Relaxed structures: R-3m RbYS2(0001) on Fm-3m Cs2ZrCl6(110)

10 cells of RbYS2(0001) on 2 of Cs2ZrCl6(110), with [1-100] along [1-10]; the film is strained by +4.1% and +2.0% in the plane and −2.0% along its normal. The learned potential PET-MAD placed the film on the substrate, for up to three pairs of terminations. DFT then relaxed up to 6 Å on each side of the interface, with the rest of the substrate held and the rest of the film rigid, and the same atoms of each slab alone.

The interface (60 Cl, 20 Cs, 30 Rb, 60 S, 30 Y and 10 Zr atoms), relaxed in r2SCAN+rVV10:
210
Lattice="7.2954 0 0 0 20.6346 0 0 0 56" pbc="T T F"
Cl 5.493 0.005 6.968
Cl 1.792 10.313 6.964
Cl 5.493 10.322 6.968
Cl 1.792 20.631 6.964
Zr 7.294 0.001 8.613
Zr 7.294 10.318 8.613
Cl -0.001 2.478 8.692
Cl 7.291 7.84 8.691
Cl -0.001 12.795 8.692
Cl 7.291 18.157 8.691
Cs 3.649 2.443 8.797
Cs 3.65 7.871 8.784
Cs 3.649 12.761 8.797
Cs 3.65 18.189 8.784
Cl 1.71 -0.001 10.445
Cl 1.71 10.316 10.445
Cl 5.577 10.315 10.445
Cl 5.577 20.632 10.445
Cl 1.916 5.163 10.585
Cl 5.38 5.152 10.587
Cl 1.916 15.48 10.585
Cl 5.38 15.469 10.587
Cs 0.002 2.556 12.335
Cs 0.004 7.764 12.335
Cs 0.002 12.873 12.335
Cs 0.004 18.081 12.335
Cl 3.641 2.687 12.376
Zr 3.648 5.16 12.363
Cl 3.649 7.633 12.373
Cl 3.641 13.004 12.376
Zr 3.648 15.477 12.363
Cl 3.649 17.951 12.373
Cl 1.898 5.159 14.107
Cl 5.397 5.159 14.107
Cl 1.898 15.476 14.107
Cl 5.397 15.476 14.107
Cl 1.75 0 14.255
Cl 5.546 0 14.255
Cl 1.75 10.317 14.255
Cl 5.546 10.317 14.255
Zr 0 0 16.005
Cl 0 2.475 16.005
Cs 3.648 2.579 16.005
Cs 3.648 7.738 16.005
Cl 0 7.843 16.005
Zr 0 10.317 16.005
Cl 0 12.792 16.005
Cs 3.648 12.897 16.005
Cs 3.648 18.055 16.005
Cl 0 18.16 16.005
Cl 1.75 0 17.754
Cl 5.546 0 17.754
Cl 1.75 10.317 17.754
Cl 5.546 10.317 17.754
Cl 1.898 5.159 17.902
Cl 5.397 5.159 17.902
Cl 1.898 15.476 17.902
Cl 5.397 15.476 17.902
Cs 7.294 12.903 19.603
Cl 3.646 12.999 19.64
Zr 3.647 15.48 19.632
Cl 3.646 17.96 19.636
Cs 7.293 18.053 19.607
Cs 7.292 2.566 19.663
Cl 3.646 2.68 19.687
Zr 3.647 5.161 19.659
Cl 3.646 7.642 19.683
Cs 7.292 7.754 19.663
Cl 1.897 15.483 21.407
Cl 5.388 15.483 21.413
Cl 1.908 5.163 21.463
Cl 5.38 5.163 21.466
Cl 1.704 10.358 21.56
Cl 5.569 10.362 21.556
Cl 1.707 20.596 21.561
Cl 5.569 20.592 21.558
Cs 3.631 12.916 23.15
Cl 7.288 12.977 23.248
Cs 3.633 18.05 23.159
Cs 3.634 2.377 23.257
Cs 3.632 7.953 23.26
Cl 7.29 17.99 23.267
Zr 7.282 10.497 23.365
Zr 7.284 20.471 23.366
Cl 7.274 2.329 23.585
Cl 7.272 8.008 23.611
Cl 1.793 10.632 25.029
Cl 5.456 10.65 25.014
Cl 5.461 20.334 25.02
Cl 1.792 20.351 25.035
Rb 7.238 13.32 27.157
Rb 7.238 17.726 27.156
Rb 7.238 1.176 27.314
Rb 7.26 5.213 27.277
Rb 7.237 9.233 27.326
S 1.161 15.525 29.189
S 4.856 1.098 29.34
S 1.193 3.175 29.318
S 4.875 5.209 29.315
S 1.194 7.241 29.324
S 4.855 9.319 29.345
S 1.173 11.377 29.291
S 4.865 13.448 29.27
S 4.865 17.603 29.269
S 1.173 19.673 29.289
Y 2.443 13.47 30.63
Y 2.443 17.582 30.628
Y 2.453 1.079 30.688
Y 2.464 5.207 30.706
Y 2.452 9.338 30.692
Y 6.042 11.404 30.728
Y 6.048 15.526 30.671
Y 6.042 19.648 30.726
Y 6.049 3.15 30.762
Y 6.048 7.266 30.766
S 3.621 11.417 32.132
S 0.012 13.478 32.117
S 3.622 15.526 32.094
S 0.012 17.574 32.116
S 3.621 19.635 32.13
S 0.012 1.078 32.154
S 3.633 3.143 32.163
S 0.013 5.207 32.175
S 3.632 7.272 32.165
S 0.011 9.34 32.157
Rb 4.877 1.081 34.434
Rb 1.229 3.145 34.434
Rb 4.877 5.208 34.434
Rb 1.229 7.272 34.434
Rb 4.877 9.335 34.434
Rb 1.229 11.399 34.434
Rb 4.877 13.462 34.434
Rb 1.229 15.526 34.434
Rb 4.877 17.589 34.434
Rb 1.229 19.653 34.434
S 2.442 1.081 36.735
S 6.09 3.145 36.735
S 2.442 5.208 36.735
S 6.09 7.272 36.735
S 2.442 9.335 36.735
S 6.09 11.399 36.735
S 2.442 13.462 36.735
S 6.09 15.526 36.735
S 2.442 17.589 36.735
S 6.09 19.653 36.735
Y 0.014 1.082 38.165
Y 3.662 3.145 38.165
Y 0.014 5.209 38.165
Y 3.662 7.272 38.165
Y 0.014 9.335 38.165
Y 3.662 11.399 38.165
Y 0.014 13.462 38.165
Y 3.662 15.526 38.165
Y 0.014 17.589 38.165
Y 3.662 19.653 38.165
S 4.879 1.081 39.595
S 1.231 3.144 39.595
S 4.879 5.208 39.595
S 1.231 7.271 39.595
S 4.879 9.335 39.595
S 1.231 11.398 39.595
S 4.879 13.461 39.595
S 1.231 15.525 39.595
S 4.879 17.588 39.595
S 1.231 19.652 39.595
Rb 2.445 1.081 41.897
Rb 6.093 3.145 41.897
Rb 2.445 5.208 41.897
Rb 6.093 7.272 41.897
Rb 2.445 9.335 41.897
Rb 6.093 11.399 41.897
Rb 2.445 13.462 41.897
Rb 6.093 15.526 41.897
Rb 2.445 17.589 41.897
Rb 6.093 19.653 41.897
S 0.002 1.081 44.179
S 3.693 3.145 44.181
S 0.002 5.208 44.179
S 3.693 7.272 44.181
S 0.002 9.335 44.179
S 3.693 11.399 44.181
S 0.002 13.462 44.179
S 3.693 15.526 44.181
S 0.002 17.588 44.179
S 3.693 19.653 44.181
Y 4.864 1.076 45.648
Y 1.269 3.142 45.583
Y 4.864 5.203 45.648
Y 1.269 7.269 45.583
Y 4.864 9.33 45.648
Y 1.269 11.395 45.583
Y 4.864 13.457 45.648
Y 1.269 15.522 45.583
Y 4.864 17.584 45.648
Y 1.269 19.649 45.583
S 2.451 1.08 47.016
S 2.451 5.207 47.016
S 2.451 9.334 47.016
S 2.451 13.461 47.016
S 2.451 17.588 47.016
S 6.137 3.143 47.052
S 6.137 7.27 47.052
S 6.137 11.397 47.052
S 6.137 15.524 47.052
S 6.137 19.651 47.052
Rb 0.083 1.078 49.054
Rb 0.083 5.205 49.054
Rb 0.083 9.331 49.054
Rb 0.083 13.458 49.054
Rb 0.083 17.585 49.054

The strained slab of R-3m RbYS2(0001) alone (30 Rb, 60 S and 30 Y atoms), relaxed in r2SCAN+rVV10:
120
Lattice="7.2954 0 0 0 20.6346 0 0 0 35.84" pbc="T T F"
Rb 7.218 1.085 7.065
Rb 7.217 5.208 7.064
Rb 7.218 9.338 7.063
Rb 7.217 13.465 7.063
Rb 7.218 17.594 7.064
S 1.17 3.147 9.015
S 1.17 7.274 9.013
S 1.17 11.402 9.013
S 1.17 15.529 9.013
S 1.17 19.656 9.015
S 4.851 1.085 9.055
S 4.851 5.211 9.054
S 4.852 9.338 9.053
S 4.851 13.465 9.053
S 4.851 17.593 9.054
Y 2.444 1.084 10.427
Y 2.444 5.211 10.426
Y 2.444 9.338 10.425
Y 2.444 13.465 10.425
Y 2.444 17.592 10.426
Y 6.031 3.148 10.496
Y 6.031 7.275 10.494
Y 6.031 11.402 10.494
Y 6.031 15.528 10.494
Y 6.031 19.655 10.495
S 0.006 1.085 11.891
S 3.611 3.148 11.886
S 0.006 5.212 11.891
S 3.611 7.275 11.885
S 0.006 9.338 11.89
S 3.611 11.402 11.884
S 0.006 13.465 11.89
S 3.611 15.528 11.885
S 0.006 17.592 11.89
S 3.611 19.655 11.886
Rb 4.866 1.085 14.189
Rb 1.218 3.149 14.189
Rb 4.866 5.212 14.189
Rb 1.218 7.276 14.189
Rb 4.866 9.339 14.189
Rb 1.218 11.403 14.189
Rb 4.866 13.466 14.189
Rb 1.218 15.53 14.189
Rb 4.866 17.593 14.189
Rb 1.218 19.657 14.189
S 2.432 1.085 16.491
S 6.079 3.149 16.491
S 2.432 5.212 16.491
S 6.079 7.276 16.491
S 2.432 9.339 16.491
S 6.079 11.403 16.491
S 2.432 13.466 16.491
S 6.079 15.53 16.491
S 2.432 17.593 16.491
S 6.079 19.657 16.491
Y 0.003 1.085 17.921
Y 3.651 3.149 17.921
Y 0.003 5.212 17.921
Y 3.651 7.276 17.921
Y 0.003 9.339 17.921
Y 3.651 11.403 17.921
Y 0.003 13.466 17.921
Y 3.651 15.53 17.921
Y 0.003 17.593 17.921
Y 3.651 19.657 17.921
S 4.868 1.085 19.35
S 1.22 3.148 19.35
S 4.868 5.212 19.35
S 1.22 7.275 19.35
S 4.868 9.338 19.35
S 1.22 11.402 19.35
S 4.868 13.465 19.35
S 1.22 15.529 19.35
S 4.868 17.592 19.35
S 1.22 19.656 19.35
Rb 2.434 1.085 21.652
Rb 6.082 3.149 21.652
Rb 2.434 5.212 21.652
Rb 6.082 7.276 21.652
Rb 2.434 9.339 21.652
Rb 6.082 11.403 21.652
Rb 2.434 13.466 21.652
Rb 6.082 15.53 21.652
Rb 2.434 17.593 21.652
Rb 6.082 19.657 21.652
S 7.287 1.085 23.935
S 3.682 3.149 23.936
S 7.287 5.212 23.935
S 3.682 7.276 23.936
S 7.287 9.338 23.935
S 3.682 11.403 23.936
S 7.287 13.465 23.935
S 3.682 15.53 23.936
S 7.287 17.592 23.935
S 3.682 19.657 23.936
Y 1.258 3.146 25.338
Y 1.258 7.272 25.338
Y 1.258 11.399 25.338
Y 1.258 15.526 25.338
Y 1.258 19.653 25.338
Y 4.853 1.08 25.404
Y 4.853 5.207 25.404
Y 4.853 9.334 25.404
Y 4.853 13.461 25.404
Y 4.853 17.587 25.404
S 2.44 1.084 26.772
S 6.126 3.147 26.808
S 2.44 5.211 26.772
S 6.126 7.274 26.808
S 2.44 9.338 26.772
S 6.126 11.401 26.808
S 2.44 13.465 26.772
S 6.126 15.528 26.808
S 2.44 17.592 26.772
S 6.126 19.654 26.808
Rb 0.072 1.081 28.81
Rb 0.072 5.208 28.81
Rb 0.072 9.335 28.81
Rb 0.072 13.462 28.81
Rb 0.072 17.589 28.81
